Relaxed structures from a DFT study of interstitial H near the interface of pseudomorphic Si0.75Ge0.25 on Si(001)

They can include metastable forms and reference structures, such as a clean host or a free molecule. Learned potentials proposed many of the starting structures, and made any amorphous part.

A periodic cell (Ge30HSi210, charge +1), relaxed in r2SCAN:
241
Lattice="12.174 0 0 0 12.174 0 0 0 32.9198" pbc="T T T"
Si 7.919 0.593 0.697
Si 11.567 1.848 0.702
Si 3.042 3.026 0.72
Si 6.684 4.28 0.699
Ge 10.348 5.469 0.723
Si 1.833 6.678 0.718
Si 5.473 7.919 0.715
Ge 9.125 9.129 0.722
Ge 0.632 10.303 0.7
Si 4.273 11.559 0.724
Ge 0.018 0.02 2.095
Si 3.665 1.21 2.088
Ge 7.316 2.438 2.09
Si 10.974 3.628 2.112
Si 2.413 4.845 2.069
Si 6.111 6.103 2.063
Si 9.756 7.304 2.126
Si 1.236 8.475 2.115
Si 4.863 9.733 2.095
Si 8.479 10.973 2.095
Ge 4.255 5.491 3.444
Si 7.918 6.705 3.443
Si 1.87 0.605 3.473
Si 5.476 1.792 3.466
Si 9.169 3.025 3.481
Si 0.609 4.27 3.465
Si 11.587 7.89 3.481
Si 3.046 9.13 3.471
Si 6.677 10.348 3.466
Ge 10.313 11.563 3.501
Si 3.62 7.314 4.845
Si 7.304 8.513 4.794
Si 10.982 9.706 4.832
Si 2.474 10.969 4.829
Si 6.096 12.172 4.843
Si 9.729 1.239 4.896
Ge 1.219 2.43 4.871
Ge 4.877 3.622 4.879
Ge 8.54 4.874 4.856
Si 0.013 6.073 4.859
Si 7.896 0.636 6.224
Si 1.831 6.678 6.226
Ge 5.489 7.881 6.205
Ge 9.144 9.077 6.204
Ge 0.628 10.363 6.224
Si 4.27 11.61 6.203
Si 11.544 1.821 6.27
Si 3.039 3.045 6.284
Si 6.716 4.249 6.262
Si 10.391 5.461 6.251
Si 0.009 0.023 7.641
Si 3.666 1.221 7.619
Si 7.314 2.436 7.619
Si 10.969 3.646 7.636
Si 2.439 4.873 7.622
Si 6.091 6.051 7.622
Si 9.733 7.246 7.616
Si 1.219 8.495 7.582
Ge 4.892 9.781 7.598
Ge 8.549 10.972 7.612
Si 1.844 0.626 8.986
Si 5.487 1.851 8.977
Si 9.138 3.026 8.991
Si 0.623 4.262 8.998
Si 4.273 5.444 8.983
Si 7.916 6.646 8.97
Ge 11.566 7.912 8.999
Ge 3.017 9.14 8.996
Si 6.722 10.352 8.996
Si 10.386 11.571 9.02
Si 8.502 4.84 10.346
Ge 6.131 0.024 10.369
Si 9.742 1.209 10.364
Si 1.263 2.449 10.354
Si 4.88 3.645 10.373
Si 0.038 6.073 10.378
Ge 3.672 7.266 10.401
Ge 7.328 8.501 10.368
Si 10.964 9.758 10.404
Si 2.391 10.983 10.368
Ge 11.6 1.794 11.739
Si 3.057 3.057 11.746
Si 6.705 4.25 11.74
Ge 10.334 5.503 11.726
Si 7.962 0.625 11.782
Si 1.822 6.669 11.783
Si 5.514 7.87 11.782
Si 9.148 9.157 11.77
Si 0.619 10.342 11.76
Ge 4.236 11.579 11.751
Si 3.632 1.246 13.129
Si 7.335 2.452 13.12
Si 2.458 4.862 13.141
Si 6.119 6.058 13.139
Si 9.709 7.332 13.128
Si 1.254 8.523 13.11
Si 8.541 10.967 13.145
Ge 10.967 3.656 13.168
Ge 4.899 9.712 13.165
Si 0.021 12.132 13.154
Si 1.844 0.592 14.491
Ge 5.489 1.83 14.516
Si 9.106 3.069 14.53
Si 0.656 4.253 14.516
Si 4.292 5.462 14.498
Si 7.922 6.697 14.518
Ge 11.567 7.943 14.489
Si 3.038 9.106 14.528
Si 6.743 10.357 14.542
Si 10.363 11.554 14.511
Ge 9.728 1.218 15.903
Ge 1.239 2.416 15.913
Si 4.884 3.677 15.914
Si 8.522 4.884 15.9
Ge 0.017 6.075 15.912
Si 3.708 7.289 15.861
Si 7.331 8.52 15.89
Si 10.954 9.758 15.906
Si 2.473 10.965 15.858
Si 6.102 12.154 15.911
Si 1.916 6.65 17.238
Si 0.624 10.421 17.21
Si 7.89 0.598 17.297
Si 11.564 1.823 17.306
Si 3.084 3.05 17.293
Si 6.707 4.268 17.273
Si 10.337 5.449 17.291
Si 5.505 7.913 17.256
Si 9.138 9.139 17.275
Si 4.271 11.564 17.262
Si 1.542 8.634 18.408
Si 3.673 1.213 18.64
Si 7.301 2.436 18.643
Si 6.071 6.082 18.634
Si 9.662 7.273 18.621
Si 4.917 9.748 18.62
Si 8.524 10.953 18.648
Si 0.014 0.003 18.661
Si 10.944 3.639 18.662
Si 2.45 4.859 18.667
H 0.308 8.193 19.304
Si 1.843 0.618 20.005
Si 5.485 1.822 20.013
Si 9.12 3.03 20.017
Si 0.603 4.251 20.003
Si 4.268 5.468 20.019
Si 7.868 6.678 20.026
Si 3.127 9.158 20.035
Si 6.713 10.348 20.017
Si 10.347 11.562 20.002
Si 11.26 7.802 20.239
Si 9.737 1.207 21.378
Si 1.219 2.433 21.376
Si 4.871 3.642 21.379
Si 8.508 4.853 21.379
Si 12.169 6.017 21.438
Si 3.653 7.29 21.376
Si 7.289 8.517 21.382
Si 10.916 9.779 21.434
Si 2.436 10.97 21.375
Si 6.089 12.171 21.375
Si 7.911 0.599 22.741
Si 11.565 1.817 22.734
Si 3.043 3.041 22.738
Si 6.689 4.25 22.746
Si 5.469 7.908 22.748
Si 0.619 10.339 22.746
Si 4.263 11.564 22.741
Si 10.316 5.446 22.773
Si 1.828 6.701 22.75
Si 9.093 9.124 22.775
Si 3.649 1.215 24.1
Si 7.302 2.423 24.104
Si 10.95 3.625 24.119
Si 2.434 4.863 24.101
Si 6.083 6.078 24.104
Si 9.732 7.293 24.116
Si 1.214 8.518 24.113
Si 4.864 9.737 24.104
Si 8.506 10.96 24.123
Si -0.001 12.17 24.1
Si 1.825 0.605 25.462
Si 5.475 1.817 25.462
Si 9.122 3.025 25.473
Si 0.607 4.256 25.463
Si 4.258 5.472 25.463
Si 7.905 6.685 25.471
Si 11.56 7.906 25.469
Si 3.042 9.128 25.467
Si 6.683 10.342 25.474
Si 10.348 11.559 25.466
Si 9.738 1.206 26.834
Si 1.217 2.431 26.824
Si 4.868 3.644 26.821
Si 8.517 4.856 26.828
Si 12.172 6.079 26.827
Si 3.65 7.299 26.821
Si 7.302 8.514 26.827
Si 10.955 9.734 26.827
Si 2.432 10.955 26.824
Si 6.078 12.169 26.83
Si 7.907 0.598 28.187
Si 11.567 1.823 28.187
Si 3.045 3.038 28.183
Si 6.69 4.249 28.186
Si 10.344 5.467 28.184
Si 1.827 6.691 28.182
Si 5.476 7.902 28.181
Si 9.128 9.125 28.186
Si 0.61 10.343 28.183
Si 4.255 11.561 28.189
Si 3.651 1.216 29.549
Si 7.299 2.424 29.547
Si 2.438 4.866 29.541
Si 6.079 6.076 29.542
Si 9.735 7.294 29.539
Si 1.222 8.518 29.542
Si 4.872 9.729 29.537
Si 8.52 10.951 29.548
Si 0.006 12.169 29.542
Si 10.957 3.647 29.552
Si 1.828 0.603 30.907
Si 5.475 1.82 30.914
Si 9.126 3.033 30.905
Si 0.617 4.258 30.903
Si 4.257 5.473 30.91
Si 7.904 6.689 30.896
Si 11.565 7.902 30.89
Si 3.054 9.119 30.902
Si 6.691 10.341 30.902
Si 10.353 11.567 30.898
Si 8.499 4.86 32.249
Si 10.956 9.729 32.232
Si 9.745 1.212 32.27
Si 1.222 2.432 32.266
Si 4.86 3.647 32.275
Si 0.022 6.091 32.256
Si 3.653 7.298 32.277
Si 7.279 8.508 32.254
Si 2.475 10.954 32.252
Si 6.089 12.164 32.27

A periodic cell (Ge30HSi210, net moment 1 μB), relaxed in r2SCAN:
241
Lattice="12.174 0 0 0 12.174 0 0 0 32.9198" pbc="T T T"
Si 7.916 0.595 0.695
Si 11.566 1.849 0.7
Si 3.038 3.028 0.716
Si 6.68 4.282 0.696
Ge 10.344 5.471 0.72
Si 1.829 6.681 0.714
Si 5.468 7.92 0.714
Ge 9.121 9.13 0.72
Ge 0.629 10.305 0.697
Si 4.269 11.561 0.722
Ge 0.014 0.021 2.093
Si 3.659 1.212 2.085
Ge 7.309 2.44 2.088
Si 10.968 3.63 2.11
Si 2.407 4.847 2.066
Si 6.105 6.104 2.061
Si 9.75 7.306 2.124
Si 1.23 8.477 2.113
Si 4.857 9.735 2.093
Si 8.474 10.975 2.093
Ge 4.247 5.495 3.443
Si 7.91 6.709 3.441
Si 1.863 0.609 3.471
Si 5.468 1.797 3.465
Si 9.161 3.029 3.479
Si 0.602 4.274 3.463
Si 11.579 7.894 3.479
Si 3.039 9.134 3.47
Si 6.67 10.352 3.465
Ge 10.307 11.567 3.5
Si 6.087 0.003 4.841
Si 3.611 7.319 4.843
Si 7.295 8.517 4.793
Si 10.972 9.71 4.832
Si 2.464 10.973 4.827
Si 9.719 1.244 4.894
Ge 1.208 2.434 4.87
Ge 4.868 3.626 4.878
Ge 8.531 4.878 4.855
Si 0.003 6.077 4.858
Si 7.886 0.642 6.223
Si 1.821 6.685 6.225
Ge 5.479 7.887 6.205
Ge 9.133 9.083 6.204
Ge 0.617 10.369 6.224
Si 4.259 11.616 6.202
Si 11.532 1.828 6.269
Si 3.028 3.051 6.282
Si 6.705 4.255 6.262
Si 10.38 5.468 6.251
Si 12.169 0.031 7.639
Si 3.653 1.228 7.617
Si 7.301 2.442 7.618
Si 10.955 3.654 7.636
Si 2.427 4.881 7.622
Si 6.079 6.057 7.622
Si 9.721 7.252 7.618
Si 1.206 8.502 7.583
Ge 4.88 9.788 7.598
Ge 8.536 10.978 7.613
Si 1.828 0.636 8.984
Si 5.473 1.859 8.976
Si 9.122 3.037 8.993
Si 0.61 4.273 8.997
Si 4.26 5.453 8.982
Si 7.902 6.654 8.973
Ge 11.552 7.92 9
Ge 3.003 9.149 8.997
Si 6.707 10.359 8.998
Si 10.371 11.58 9.02
Ge 6.112 0.032 10.37
Si 9.727 1.219 10.363
Si 1.249 2.461 10.353
Si 4.865 3.654 10.372
Si 8.483 4.849 10.351
Si 0.022 6.082 10.381
Ge 3.656 7.274 10.402
Ge 7.311 8.508 10.372
Si 10.948 9.767 10.406
Si 2.371 10.994 10.364
Ge 11.585 1.808 11.737
Si 3.043 3.07 11.746
Si 6.683 4.264 11.747
Ge 10.316 5.516 11.73
Ge 4.211 11.591 11.749
Si 7.944 0.638 11.779
Si 1.805 6.682 11.786
Si 5.494 7.881 11.786
Si 9.132 9.167 11.772
Si 0.602 10.352 11.762
Si 3.611 1.26 13.13
Si 7.317 2.462 13.122
Si 2.443 4.875 13.142
Si 9.691 7.344 13.133
Si 1.234 8.534 13.116
Si 8.521 10.981 13.142
Ge 10.952 3.667 13.17
Si 6.089 6.069 13.151
Ge 4.864 9.724 13.162
Si 0.006 12.148 13.151
Si 1.828 0.601 14.493
Ge 5.47 1.843 14.518
Si 9.089 3.081 14.531
Si 0.643 4.268 14.514
Si 4.257 5.487 14.521
Si 7.898 6.711 14.518
Ge 11.547 7.958 14.497
Si 3.014 9.117 14.541
Si 6.709 10.377 14.523
Si 10.347 11.57 14.503
Ge 9.716 1.23 15.904
Ge 1.227 2.431 15.909
Si 4.867 3.691 15.915
Si 8.508 4.897 15.901
Ge 0.012 6.084 15.914
Si 3.649 7.303 15.9
Si 7.281 8.543 15.867
Si 10.938 9.785 15.905
Si 2.438 10.974 15.865
Si 6.077 12.163 15.911
Si 9.091 9.164 17.229
Si 0.611 10.403 17.229
Si 7.872 0.607 17.293
Si 11.555 1.843 17.306
Si 3.071 3.059 17.295
Si 6.694 4.283 17.272
Si 10.327 5.475 17.283
Si 1.852 6.703 17.297
Si 5.475 7.925 17.256
Si 4.248 11.562 17.261
Si 12.171 0.012 18.644
Si 3.66 1.214 18.638
Si 7.291 2.45 18.638
Si 6.086 6.104 18.636
Si 9.671 7.335 18.57
Si 1.255 8.591 18.571
Si 4.859 9.741 18.631
Si 8.504 10.961 18.64
Si 10.94 3.665 18.658
Si 2.446 4.876 18.66
Si 11.451 8.253 19.739
Si 1.84 0.58 20
Si 5.478 1.824 20.008
Si 9.112 3.058 20.008
Si 0.636 4.179 19.999
Si 4.275 5.473 20.012
Si 7.907 6.714 20.007
Si 3.044 9.124 20.008
Si 6.682 10.349 20.001
Si 10.326 11.61 19.995
H 11.877 6.996 20.673
Si 9.724 1.242 21.371
Si 1.233 2.383 21.376
Si 4.875 3.644 21.374
Si 8.516 4.881 21.362
Si 3.654 7.293 21.364
Si 7.293 8.529 21.369
Si 10.926 9.817 21.375
Si 2.445 10.94 21.369
Si 6.087 12.173 21.367
Si 0.115 5.751 21.625
Si 7.911 0.601 22.732
Si 11.564 1.81 22.732
Si 3.05 3.032 22.736
Si 6.701 4.254 22.735
Si 5.475 7.905 22.733
Si 9.125 9.12 22.727
Si 0.614 10.337 22.726
Si 4.266 11.558 22.732
Si 10.311 5.42 22.794
Si 1.891 6.669 22.799
Si 3.657 1.207 24.096
Si 7.306 2.424 24.097
Si 10.949 3.607 24.131
Si 2.468 4.837 24.134
Si 6.091 6.078 24.096
Si 9.745 7.3 24.095
Si 1.213 8.514 24.097
Si 4.87 9.731 24.092
Si 8.523 10.947 24.093
Si 12.172 12.159 24.093
Si 1.825 0.601 25.452
Si 5.482 1.814 25.457
Si 9.122 3.008 25.482
Si 0.612 4.247 25.465
Si 4.288 5.457 25.482
Si 7.919 6.684 25.455
Si 11.567 7.901 25.461
Si 3.045 9.123 25.453
Si 6.697 10.335 25.455
Si 10.348 11.551 25.458
Si 9.737 1.19 26.837
Si 1.22 2.423 26.824
Si 4.887 3.631 26.833
Si 8.523 4.854 26.82
Si 0.002 6.074 26.823
Si 3.655 7.295 26.814
Si 7.309 8.509 26.815
Si 10.957 9.728 26.82
Si 2.436 10.95 26.814
Si 6.088 12.16 26.817
Si 7.908 0.588 28.188
Si 11.568 1.816 28.185
Si 3.05 3.034 28.181
Si 6.704 4.245 28.19
Si 10.347 5.463 28.179
Si 1.83 6.69 28.176
Si 5.481 7.902 28.171
Si 9.131 9.121 28.18
Si 0.612 10.34 28.175
Si 4.26 11.557 28.177
Si 3.655 1.21 29.543
Si 7.306 2.418 29.549
Si 10.958 3.643 29.547
Si 2.439 4.864 29.535
Si 6.081 6.076 29.537
Si 9.735 7.291 29.534
Si 1.222 8.516 29.536
Si 4.874 9.727 29.531
Si 8.52 10.943 29.547
Si 0.007 12.164 29.539
Si 1.83 0.601 30.903
Si 5.477 1.819 30.911
Si 9.13 3.03 30.905
Si 0.617 4.258 30.898
Si 4.257 5.474 30.906
Si 7.903 6.689 30.892
Si 11.564 7.901 30.885
Si 3.054 9.119 30.896
Si 6.69 10.339 30.901
Si 10.352 11.564 30.895
Si 8.496 4.86 32.246
Si 10.954 9.728 32.23
Si 2.474 10.953 32.248
Si 9.746 1.21 32.269
Si 1.221 2.431 32.261
Si 4.858 3.648 32.27
Si 0.019 6.091 32.252
Si 3.65 7.298 32.273
Si 7.275 8.507 32.252
Si 6.088 12.164 32.267

A periodic cell (Ge30HSi210, charge -1), relaxed in r2SCAN:
241
Lattice="12.174 0 0 0 12.174 0 0 0 32.9198" pbc="T T T"
Si 7.915 0.593 0.688
Si 11.564 1.848 0.693
Si 3.039 3.026 0.711
Si 6.681 4.281 0.69
Ge 10.345 5.47 0.714
Si 1.83 6.679 0.709
Si 5.47 7.92 0.706
Ge 9.122 9.13 0.714
Ge 0.629 10.304 0.691
Si 4.27 11.559 0.715
Ge 0.014 0.02 2.088
Si 3.66 1.21 2.081
Ge 7.311 2.438 2.083
Si 10.969 3.628 2.106
Si 2.408 4.845 2.062
Si 6.106 6.103 2.056
Si 9.752 7.305 2.119
Si 1.231 8.476 2.108
Si 4.858 9.733 2.088
Si 8.475 10.974 2.088
Ge 4.25 5.493 3.439
Si 7.912 6.706 3.438
Si 1.864 0.606 3.468
Si 5.47 1.794 3.462
Si 9.163 3.026 3.477
Si 0.604 4.271 3.46
Si 11.581 7.891 3.477
Si 3.041 9.132 3.467
Si 6.672 10.349 3.462
Ge 10.308 11.564 3.498
Si 6.089 -0.001 4.84
Si 3.613 7.316 4.842
Si 7.297 8.513 4.792
Si 10.974 9.707 4.831
Si 2.466 10.97 4.826
Si 9.722 1.241 4.894
Ge 1.211 2.431 4.869
Ge 4.87 3.623 4.877
Ge 8.533 4.875 4.854
Si 0.006 6.074 4.857
Si 7.888 0.637 6.224
Si 1.823 6.682 6.226
Ge 5.481 7.883 6.206
Ge 9.136 9.078 6.205
Ge 0.62 10.365 6.225
Si 4.262 11.612 6.202
Si 11.536 1.824 6.271
Si 3.031 3.048 6.283
Si 6.708 4.251 6.263
Si 10.383 5.463 6.252
Si 0 0.026 7.645
Si 3.656 1.224 7.62
Si 7.304 2.437 7.62
Si 10.959 3.649 7.639
Si 2.43 4.876 7.624
Si 6.082 6.052 7.625
Si 9.725 7.247 7.62
Si 1.21 8.497 7.586
Ge 4.882 9.783 7.601
Ge 8.539 10.974 7.615
Si 1.834 0.63 8.992
Si 5.475 1.854 8.98
Si 9.126 3.029 8.996
Si 0.614 4.266 9.002
Si 4.263 5.447 8.988
Si 7.906 6.647 8.975
Ge 11.556 7.914 9.005
Ge 3.007 9.144 9.003
Si 6.71 10.353 9.001
Si 10.376 11.575 9.025
Ge 6.113 0.026 10.374
Si 9.733 1.213 10.369
Si 1.253 2.454 10.362
Si 4.867 3.648 10.38
Si 8.487 4.842 10.355
Si 0.027 6.075 10.386
Ge 3.66 7.269 10.409
Ge 7.317 8.502 10.376
Si 10.954 9.762 10.412
Si 2.379 10.987 10.376
Ge 11.59 1.801 11.748
Ge 10.321 5.504 11.734
Si 7.945 0.63 11.781
Si 3.045 3.063 11.758
Si 6.686 4.259 11.753
Si 1.81 6.675 11.794
Si 5.502 7.873 11.792
Si 9.138 9.158 11.779
Si 0.609 10.343 11.771
Ge 4.222 11.579 11.766
Si 3.614 1.25 13.142
Si 7.319 2.454 13.124
Si 9.702 7.332 13.137
Si 1.239 8.525 13.128
Si 8.523 10.974 13.145
Ge 10.963 3.664 13.184
Si 2.448 4.87 13.156
Si 6.091 6.063 13.161
Ge 4.88 9.707 13.181
Si 0.011 12.138 13.163
Si 1.832 0.588 14.511
Ge 5.474 1.834 14.527
Si 9.092 3.07 14.532
Si 0.648 4.277 14.537
Si 4.258 5.493 14.537
Si 7.909 6.7 14.521
Ge 11.556 7.93 14.51
Si 6.731 10.356 14.548
Si 10.345 11.56 14.507
Si 3.026 9.095 14.551
Ge 9.722 1.224 15.907
Ge 1.227 2.426 15.918
Si 4.866 3.686 15.92
Si 8.514 4.885 15.901
Si 3.622 7.288 15.935
Si 7.318 8.519 15.899
Si 10.941 9.77 15.894
Si 2.438 10.947 15.872
Si 6.082 12.151 15.92
Ge 0.055 6.093 15.961
Si 5.482 7.91 17.249
Si 0.597 10.393 17.21
Si 7.882 0.593 17.296
Si 11.557 1.833 17.317
Si 3.069 3.067 17.304
Si 6.697 4.273 17.273
Si 10.33 5.468 17.278
Si 9.136 9.13 17.273
Si 4.25 11.549 17.268
Si 1.826 6.829 17.398
Si 3.661 1.215 18.634
Si 7.299 2.438 18.637
Si 2.427 4.906 18.633
Si 6.076 6.092 18.637
Si 9.721 7.287 18.634
Si 4.895 9.725 18.628
Si 8.525 10.951 18.648
Si 0.008 12.163 18.639
Si 10.946 3.661 18.65
Si 1.137 8.787 18.835
H 0.69 10.088 19.812
Si 1.837 0.593 19.992
Si 5.483 1.813 20.003
Si 9.127 3.035 20.005
Si 0.617 4.252 19.997
Si 4.258 5.463 20.001
Si 7.899 6.693 20
Si 11.518 7.862 20.023
Si 3.118 9.121 20.03
Si 6.704 10.339 20.002
Si 10.36 11.549 19.996
Si 1.225 2.42 21.349
Si 9.74 1.201 21.356
Si 4.872 3.64 21.361
Si 8.517 4.865 21.361
Si 12.166 6.056 21.368
Si 3.674 7.283 21.371
Si 7.304 8.516 21.372
Si 10.963 9.72 21.352
Si 2.445 10.942 21.354
Si 6.091 12.163 21.366
Si 7.918 0.596 22.724
Si 11.57 1.813 22.714
Si 3.043 3.036 22.72
Si 6.695 4.252 22.725
Si 10.343 5.461 22.731
Si 1.825 6.691 22.717
Si 5.485 7.901 22.736
Si 9.134 9.131 22.727
Si 0.615 10.334 22.709
Si 4.258 11.567 22.726
Si 3.658 1.215 24.088
Si 7.307 2.423 24.084
Si 10.955 3.634 24.085
Si 2.434 4.865 24.078
Si 6.093 6.076 24.093
Si 9.736 7.296 24.083
Si 1.217 8.517 24.083
Si 4.872 9.737 24.084
Si 8.517 10.946 24.092
Si 0.003 12.157 24.077
Si 1.826 0.603 25.44
Si 5.48 1.822 25.448
Si 9.131 3.027 25.448
Si 0.609 4.253 25.441
Si 4.26 5.469 25.443
Si 11.565 7.903 25.442
Si 3.045 9.124 25.441
Si 10.349 11.557 25.443
Si 7.92 6.682 25.451
Si 6.692 10.34 25.451
Si 9.739 1.205 26.812
Si 1.218 2.428 26.805
Si 4.871 3.646 26.807
Si 8.523 4.854 26.81
Si 12.172 6.078 26.805
Si 3.653 7.298 26.801
Si 7.308 8.511 26.807
Si 10.957 9.73 26.804
Si 2.435 10.951 26.801
Si 6.083 12.166 26.809
Si 7.909 0.599 28.169
Si 11.568 1.821 28.169
Si 3.045 3.037 28.167
Si 6.694 4.25 28.171
Si 10.348 5.464 28.169
Si 1.828 6.69 28.163
Si 5.48 7.901 28.162
Si 9.132 9.123 28.168
Si 0.611 10.341 28.162
Si 4.256 11.56 28.169
Si 3.651 1.214 29.532
Si 7.299 2.423 29.533
Si 10.958 3.644 29.538
Si 2.437 4.866 29.525
Si 6.081 6.077 29.528
Si 9.736 7.292 29.524
Si 1.222 8.517 29.525
Si 4.872 9.728 29.52
Si 8.521 10.95 29.531
Si 0.006 12.167 29.525
Si 1.827 0.602 30.893
Si 5.474 1.819 30.901
Si 9.125 3.032 30.892
Si 0.617 4.258 30.891
Si 4.257 5.473 30.896
Si 7.904 6.69 30.883
Si 11.565 7.901 30.876
Si 3.054 9.118 30.887
Si 6.691 10.342 30.887
Si 10.352 11.566 30.884
Si 8.496 4.86 32.238
Si 0.02 6.091 32.245
Si 7.277 8.509 32.243
Si 10.954 9.729 32.221
Si 2.473 10.953 32.24
Si 9.743 1.211 32.259
Si 1.22 2.431 32.255
Si 4.857 3.647 32.263
Si 3.651 7.298 32.265
Si 6.087 12.164 32.258
